Relaxed crystal structures

AcRhH3 (Pm-3m), relaxed in r2SCAN:
{"group": "Pm-3m", "cell": {"a": 3.885}, "sites": [["Ac", "1a", 0, 0, 0], ["Rh", "1b", 0.5, 0.5, 0.5], ["H", "3c", 0, 0.5, 0.5]]}

AcPtH2 (P-6m2), relaxed in r2SCAN:
{"group": "P-6m2", "cell": {"a": 4.42, "c": 3.892}, "sites": [["Ac", "1a", 0, 0, 0], ["Pt", "1d", "1/3", "2/3", 0.5], ["H", "1c", "1/3", "2/3", 0], ["H", "1e", "2/3", "1/3", 0]]}

AcPtH2 (R-3m), relaxed in r2SCAN:
{"group": "R-3m", "cell": {"a": 4.565, "c": 11.451}, "sites": [["Ac", "3a", 0, 0, 0], ["Pt", "3b", 0, 0, 0.5], ["H", "6c", 0, 0, 0.3559]]}

AcPd3H (Pm-3m), relaxed in r2SCAN:
{"group": "Pm-3m", "cell": {"a": 4.34}, "sites": [["Ac", "1a", 0, 0, 0], ["H", "1b", 0.5, 0.5, 0.5], ["Pd", "3c", 0, 0.5, 0.5]]}

AcAlSiH (P3m1), relaxed in r2SCAN:
{"group": "P3m1", "cell": {"a": 4.306, "c": 4.797}, "sites": [["Ac", "1a", 0, 0, 0], ["Al", "1c", "2/3", "1/3", 0.4978], ["Si", "1b", "1/3", "2/3", 0.454], ["H", "1c", "2/3", "1/3", 0.8688]]}

AcGaSiH (P3m1), relaxed in r2SCAN:
{"group": "P3m1", "cell": {"a": 4.299, "c": 4.74}, "sites": [["Ac", "1a", 0, 0, 0], ["Ga", "1c", "2/3", "1/3", 0.498], ["Si", "1b", "1/3", "2/3", 0.4628], ["H", "1c", "2/3", "1/3", 0.8823]]}

AcBe2Si2 (I4/mmm), relaxed in r2SCAN:
{"group": "I4/mmm", "cell": {"a": 4.186, "c": 9.822}, "sites": [["Ac", "2a", 0, 0, 0], ["Be", "4d", 0, 0.5, 0.25], ["Si", "4e", 0, 0, 0.3673]]}

AcSiH (Cmcm), relaxed in r2SCAN:
{"group": "Cmcm", "cell": {"a": 4.439, "b": 13.299, "c": 4.14}, "sites": [["Ac", "4c", 0, 0.143, 0.25], ["Si", "4c", 0, 0.4513, 0.25], ["H", "4c", 0, 0.7445, 0.25]]}

AcGaH (Cmcm), relaxed in r2SCAN:
{"group": "Cmcm", "cell": {"a": 4.483, "b": 13.282, "c": 4.348}, "sites": [["Ac", "4c", 0, 0.1513, 0.25], ["Ga", "4c", 0, 0.4522, 0.25], ["H", "4c", 0, 0.7502, 0.25]]}

AcSi2H (P3m1), relaxed in r2SCAN:
{"group": "P3m1", "cell": {"a": 4.313, "c": 4.567}, "sites": [["Ac", "1a", 0, 0, 0], ["Si", "1c", "2/3", "1/3", 0.4755], ["Si", "1b", "1/3", "2/3", 0.4789], ["H", "1c", "2/3", "1/3", 0.8306]]}

AcGa2H (P3m1), relaxed in r2SCAN:
{"group": "P3m1", "cell": {"a": 4.357, "c": 4.764}, "sites": [["Ac", "1a", 0, 0, 0], ["Ga", "1c", "2/3", "1/3", 0.5188], ["Ga", "1b", "1/3", "2/3", 0.4681], ["H", "1c", "2/3", "1/3", 0.9068]]}

AcZnGaH (P3m1), relaxed in r2SCAN:
{"group": "P3m1", "cell": {"a": 4.501, "c": 4.417}, "sites": [["Ac", "1a", 0, 0, 0], ["Zn", "1c", "2/3", "1/3", 0.5228], ["Ga", "1b", "1/3", "2/3", 0.4853], ["H", "1c", "2/3", "1/3", 0.9212]]}

AcIrH3 (Pm-3m), relaxed in r2SCAN:
{"group": "Pm-3m", "cell": {"a": 3.899}, "sites": [["Ac", "1a", 0, 0, 0], ["Ir", "1b", 0.5, 0.5, 0.5], ["H", "3c", 0, 0.5, 0.5]]}

AcRuH3 (Pm-3m), relaxed in r2SCAN:
{"group": "Pm-3m", "cell": {"a": 3.878}, "sites": [["Ac", "1a", 0, 0, 0], ["Ru", "1b", 0.5, 0.5, 0.5], ["H", "3c", 0, 0.5, 0.5]]}

AcRuH3 (Pm-3m), relaxed in PBEsol:
{"group": "Pm-3m", "cell": {"a": 3.837}, "sites": [["Ac", "1a", 0, 0, 0], ["Ru", "1b", 0.5, 0.5, 0.5], ["H", "3c", 0, 0.5, 0.5]]}
